Computed properties of SrPbNb2O8 (C2/m)

This crystal was derived from SrGeV2O8 (C2/m; itself a constructed crystal) by replacing V by Nb, then replacing Ge by Pb.

HSE06: hybrid DFT (our DFT code), gave the structure
r2SCAN: meta-GGA DFT (our DFT code), relaxed for itself
SevenNet-0: machine-learned potential, relaxed for itself

Computing times, on virtual CPUs of a shared AMD EPYC server
Method | k-points | One run
HSE06 (our DFT code) | 5×5×4 | 97 s on 2 CPUs
r2SCAN (our DFT code) | 5×5×4 | 65 s on 1 CPU
mBEEF (VASP) | 5×5×4 | not given
HSE12s (our DFT code) | 3×3×2 | 61 s on 1 CPU
HSE06+BSE (VASP) | 5×5×3 | not given
SevenNet-0 | n/a | under 1 s on 1 CPU
One run is the wall time to compute the 12-atom cell from scratch, at fixed geometry with those k-points, plus any analysis of its bands, orbitals and charges, which differs between methods. Semilocal runs correct the energies, forces and stresses of HSE12s (our DFT code) for a coarse k-mesh, and a single run's time leaves them out. The time of a method with +BSE in its name includes its semilocal bands and screening, but not the run whose gap it borrows.

Spin-orbit coupling is left out of the properties listed below, though the crystal holds Pb.

The crystal is monoclinic (C2/m). Its primitive cell in extended XYZ format, in Å:
12
Lattice="2.1354 -5.0662 0.0448 5.4979 0.005 0.0448 -0.0039 0.0026 7.4374" pbc="T T T"
O 1.73 -1.147 4.038
O 5.899 -3.912 3.489
O 2.041 -1.353 6.956
O 5.588 -3.705 0.571
O 3.149 -3.977 2.183
O 4.48 -1.082 5.344
O 2.74 -3.706 5.344
O 4.889 -1.353 2.183
Nb 2.739 -1.816 5.408
Nb 4.891 -3.243 2.119
Pb -0.002 0.001 3.719
Sr 0 0 0

Property | Method and value
Band gap (eV) | HSE06 gives 4.22, r2SCAN gives 3.01
Formation energy (eV/atom) | HSE06 gives −2.297, r2SCAN gives −2.439, SevenNet-0 gives −2.226
Volume per atom (Å³) | HSE06 gives 17.27, r2SCAN gives 16.96, SevenNet-0 gives 18.01
Bulk modulus (GPa) | SevenNet-0 gives 43
Harmonic-mean electron mass (m_e) | r2SCAN gives 2.682
Shear modulus (GPa) | SevenNet-0 gives 20

In HSE06 the gap is indirect. mBJ in the program VASP has no result, as it failed a test of convergence. Excitons were added by the Bethe-Salpeter equation (HSE06+BSE, in VASP), on r2SCAN bands moved rigidly to the gap of HSE06. In tests, such excitons' binding energies lay 10 to 90% above those of published calculations. The ions are held still. In a polar crystal their screening weakens the real binding, at times severalfold if it is well under 1 eV. The equation's k-mesh and limited bands can put its refractive index 5% off, or 10% near the absorption edge. HSE06's gap is often 1 to 3 eV too narrow in a wide-gap crystal, and about 1 eV in a thin film, which puts the excitons too low by as much, and an index up to 15% too high. In HSE06+BSE, the lowest direct exciton's binding energy is 1.26 eV, the lowest bright exciton's energy is 3.53 eV and the mean refractive index at 589 nm is 1.98. The binding energy counts from the smallest direct gap, and that exciton is dark or weak.

At 0 K, HSE06 finds no imaginary vibration at the zone centre.